Relaxed crystal structures

Ga4O2(BO4)(BO3) (Pmn21), relaxed in r2SCAN:
{"group": "Pmn2_1", "cell": {"a": 5.681, "b": 7.735, "c": 7.64}, "sites": [["Ga", "4b", 0.2375, 0.2506, 0], ["Ga", "2a", 0, 0.918, 0.8217], ["Ga", "2a", 0, 0.6129, 0.1681], ["B", "2a", 0, 0.9695, 0.2111], ["B", "2a", 0, 0.4871, 0.7299], ["O", "2a", 0, 0.8267, 0.0528], ["O", "2a", 0, 0.1385, 0.8811], ["O", "2a", 0, 0.3946, 0.0892], ["O", "2a", 0, 0.8515, 0.3643], ["O", "2a", 0, 0.6353, 0.6226], ["O", "4b", 0.2143, 0.0799, 0.1959], ["O", "4b", 0.2117, 0.4205, 0.7842]]}

Zn4O(AsO4)2 (P21/c), relaxed in r2SCAN:
{"group": "P2_1/c", "cell": {"a": 9.798, "b": 8.184, "c": 10.41, "beta": 120.9}, "sites": [["Zn", "4e", 0.0162, 0.1927, 0.0059], ["Zn", "4e", 0.295, 0.7428, 0.9578], ["Zn", "4e", 0.3457, 0.1816, 0.5226], ["Zn", "4e", 0.3986, 0.0207, 0.8453], ["As", "4e", 0.0013, 0.5166, 0.2146], ["As", "4e", 0.3431, 0.5048, 0.7348], ["O", "4e", 0.022, 0.0001, 0.1363], ["O", "4e", 0.055, 0.6572, 0.8867], ["O", "4e", 0.1053, 0.1709, 0.4043], ["O", "4e", 0.1931, 0.5725, 0.2838], ["O", "4e", 0.2604, 0.6631, 0.6154], ["O", "4e", 0.278, 0.1799, 0.1547], ["O", "4e", 0.3246, 0.5244, 0.8869], ["O", "4e", 0.4545, 0.0147, 0.6927], ["O", "4e", 0.4947, 0.1742, 0.0087]]}

Mg4O(AsO4)2 (P21/c), relaxed in r2SCAN:
{"group": "P2_1/c", "cell": {"a": 9.799, "b": 8.165, "c": 10.443, "beta": 121}, "sites": [["Mg", "4e", 0.0114, 0.1902, 0.0037], ["Mg", "4e", 0.2922, 0.7416, 0.9559], ["Mg", "4e", 0.3451, 0.1795, 0.5234], ["Mg", "4e", 0.401, 0.0146, 0.8477], ["As", "4e", 0.0007, 0.5168, 0.2155], ["As", "4e", 0.3405, 0.5018, 0.7349], ["O", "4e", 0.0224, 0.0006, 0.1364], ["O", "4e", 0.0558, 0.6569, 0.886], ["O", "4e", 0.1027, 0.1693, 0.4048], ["O", "4e", 0.1937, 0.5692, 0.2891], ["O", "4e", 0.2573, 0.66, 0.6151], ["O", "4e", 0.2747, 0.1815, 0.151], ["O", "4e", 0.3228, 0.5197, 0.8864], ["O", "4e", 0.4585, 0.0149, 0.695], ["O", "4e", 0.4963, 0.1737, 0.0088]]}
